Relaxed surfaces of MgZn4Te5 (I-4)

Miller indices refer to the conventional cell with roughly a = 9.7 Å, c = 6.1 Å. A slab's termination, or an adsorbate's site, needn't be the most stable one. Unless it was free, the lattice is the bulk crystal's, which may come from another functional.

A (120) slab (5 Mg, 25 Te and 20 Zn atoms), relaxed in r2SCAN:
50
Lattice="6.1878 0 0 0 21.8627 0 0 0 23.2147" pbc="T T F"
Te 4.539 0.04 6.963
Te 4.737 12.991 7.049
Te 4.668 4.379 7.106
Te 4.637 8.719 7.1
Te 4.76 17.606 7.071
Mg 3.451 15.301 7.731
Zn 3.43 2.219 7.782
Zn 3.431 6.542 7.797
Zn 3.438 10.893 7.799
Zn 3.444 19.71 7.772
Mg 6.033 0.005 9.307
Zn 6.052 4.378 9.349
Zn 6.056 8.776 9.318
Zn 6.026 13.079 9.342
Te 1.368 6.574 9.358
Te 1.431 10.929 9.437
Zn 6.035 17.496 9.373
Te 1.473 2.262 9.464
Te 1.34 15.289 9.473
Te 1.478 19.61 9.455
Te 4.491 13.128 11.543
Zn 2.996 2.194 11.637
Te 4.628 4.299 11.623
Mg 2.99 6.559 11.607
Te 4.628 8.819 11.592
Zn 2.996 10.924 11.578
Zn 2.967 15.32 11.573
Te 4.536 17.49 11.607
Zn 2.967 19.66 11.642
Te 4.491 21.852 11.672
Te 1.34 19.691 13.741
Te 1.431 2.189 13.778
Te 1.473 10.856 13.751
Te 1.478 15.371 13.76
Zn 6.035 17.484 13.842
Zn 6.026 0.038 13.873
Zn 6.056 4.342 13.897
Te 1.368 6.543 13.857
Zn 6.052 8.739 13.866
Mg 6.033 13.113 13.907
Zn 3.438 2.225 15.415
Zn 3.431 6.575 15.417
Zn 3.43 10.898 15.433
Zn 3.444 15.27 15.442
Mg 3.451 19.679 15.484
Te 4.637 4.399 16.115
Te 4.668 8.739 16.108
Te 4.76 17.374 16.143
Te 4.737 0.127 16.166
Te 4.539 13.078 16.251

A (312) slab (5 Mg, 25 Te and 20 Zn atoms), relaxed in r2SCAN with the first 10 atoms held:
50
Lattice="7.5743 0 0 2.5191 17.8548 0 0 0 23.2457" pbc="T T F"
Te 6.352 4.484 11.534
Zn 1.275 3.599 11.621
Zn 6.333 7.133 11.644
Te 3.8 7.933 11.619
Mg 3.783 10.714 11.628
Te 8.735 11.641 11.647
Zn 8.811 14.29 11.605
Te 6.306 15.178 11.628
Zn 6.287 17.835 11.641
Te 1.299 0.944 11.712
Te 1.278 0.864 6.974
Te 6.242 4.246 7.062
Te 3.553 8.009 7.092
Te 8.714 11.546 7.117
Te 6.238 15.138 7.147
Mg 5.948 6.872 7.748
Zn 0.956 3.289 7.791
Zn 3.391 10.486 7.795
Zn 8.462 14.011 7.831
Zn 5.971 17.624 7.811
Mg 0.069 0.042 9.339
Zn 5.073 3.601 9.329
Zn 2.545 7.162 9.374
Zn 7.612 10.748 9.375
Te 5.101 11.637 9.364
Zn 5.106 14.299 9.375
Te 5.009 0.941 9.506
Te 2.554 4.486 9.451
Te 7.628 8.091 9.528
Te 2.564 15.111 9.46
Te 2.575 15.215 13.718
Te 5.08 0.821 13.8
Te 2.471 4.519 13.792
Te 7.605 8.062 13.776
Zn 0.05 0.017 13.898
Mg 5.103 3.608 13.912
Zn 2.547 7.173 13.869
Zn 7.603 10.728 13.917
Te 5.107 11.665 13.889
Zn 5.087 14.346 13.887
Zn 5.999 6.899 15.439
Zn 5.898 17.62 15.441
Zn 0.88 3.346 15.459
Zn 3.459 10.425 15.455
Mg 8.463 14.024 15.512
Te 1.147 0.864 16.141
Te 3.726 7.94 16.099
Te 8.762 11.394 16.184
Te 6.07 15.162 16.188
Te 6.289 4.476 16.274

A (100) slab (3 Mg, 15 Te and 12 Zn atoms), relaxed in r2SCAN:
30
Lattice="6.1878 0 0 0 9.7773 0 0 0 30.0249" pbc="T T F"
Te 4.533 6.124 8.017
Zn 6.166 4.358 8.508
Te 1.647 2.648 9.016
Zn 5.745 7.689 9.722
Te 4.559 0.133 10.03
Mg 3.077 4.807 10.089
Zn 0.084 1.845 11.075
Te 1.554 6.904 11.167
Zn 3.197 8.898 12.03
Te 4.783 3.863 12.101
Te 1.66 1.022 13.025
Zn 0.043 5.853 13.105
Zn 3.159 2.968 14.017
Te 4.605 7.748 13.988
Mg 0.021 0 15.012
Te 1.608 4.889 15.012
Te 4.605 2.029 16.037
Zn 3.159 6.809 16.008
Zn 0.043 3.925 16.92
Te 1.66 8.755 17
Te 4.783 5.915 17.924
Zn 3.197 0.88 17.995
Te 1.554 2.874 18.858
Zn 0.084 7.932 18.95
Mg 3.077 4.97 19.936
Te 4.559 9.645 19.995
Zn 5.745 2.088 20.303
Te 1.647 7.129 21.009
Zn 6.166 5.419 21.517
Te 4.533 3.653 22.008

A (130) slab (8 Mg, 40 Te and 32 Zn atoms), relaxed in r2SCAN with the first 30 atoms held:
80
Lattice="12.3757 0 0 3.0939 15.4592 0 0 0 26.6874" pbc="T T F"
Te 4.568 12.697 11.107
Te 10.756 12.697 11.107
Zn 3.089 14.871 11.483
Zn 9.277 14.871 11.483
Te 1.547 1.546 11.798
Te 7.735 1.546 11.798
Zn 6.183 3.68 12.112
Zn 12.371 3.68 12.112
Te 1.474 5.854 12.489
Te 7.662 5.854 12.489
Zn 6.192 8.044 12.756
Zn 12.38 8.044 12.756
Te 7.808 10.13 13.014
Te 13.995 10.13 13.014
Mg 6.188 12.367 13.344
Mg 12.376 12.367 13.344
Te 7.808 14.604 13.673
Te 13.995 14.604 13.673
Zn 3.099 1.231 13.932
Zn 9.286 1.231 13.932
Te 4.568 3.421 14.199
Te 10.756 3.421 14.199
Zn 3.089 5.596 14.575
Zn 9.277 5.596 14.575
Te 4.641 7.73 14.89
Te 10.829 7.73 14.89
Zn 3.089 9.863 15.204
Zn 9.277 9.863 15.204
Te 4.568 12.038 15.581
Te 10.756 12.038 15.581
Te 8.29 2.21 7.252
Te 1.495 2.269 7.371
Te 7.807 6.574 7.815
Mg 11.144 2.031 7.856
Te 1.728 6.681 7.864
Zn 6.916 4.19 8.289
Zn 13.012 4.463 8.393
Te 14.095 10.808 8.539
Te 7.856 10.821 8.557
Zn 6.64 8.577 8.943
Zn 12.851 8.599 9
Te 7.831 15.14 9.248
Te 13.955 15.035 9.306
Zn 3.002 1.653 9.536
Zn 12.753 12.731 9.502
Zn 6.651 12.889 9.544
Zn 8.905 1.325 9.562
Te 4.79 3.816 9.828
Te 10.923 3.987 9.949
Mg 3.167 6.093 10.188
Mg 9.23 6.197 10.156
Te 4.684 8.396 10.62
Te 10.859 8.419 10.626
Zn 3.081 10.519 10.793
Zn 9.224 10.526 10.778
Zn 3.078 14.217 15.898
Zn 9.227 14.208 15.906
Te 1.59 0.866 16.077
Te 7.765 0.869 16.051
Mg 12.327 3.083 16.529
Mg 6.252 3.172 16.504
Te 1.654 5.279 16.743
Te 7.878 5.449 16.852
Zn 6.093 7.6 17.147
Zn 11.961 8.027 17.14
Zn 6.651 11.802 17.131
Zn 12.754 12.058 17.193
Te 7.835 9.562 17.438
Te 13.949 9.738 17.385
Zn 3.581 0.62 17.702
Zn 9.719 0.764 17.733
Te 7.871 13.847 18.123
Te 14.079 14.001 18.155
Zn 3.732 4.781 18.303
Zn 10.007 5.12 18.392
Te 4.826 2.56 18.825
Mg 1.861 7.253 18.8
Te 10.897 2.739 18.876
Te 4.582 6.99 19.309
Te 11.38 7.093 19.435
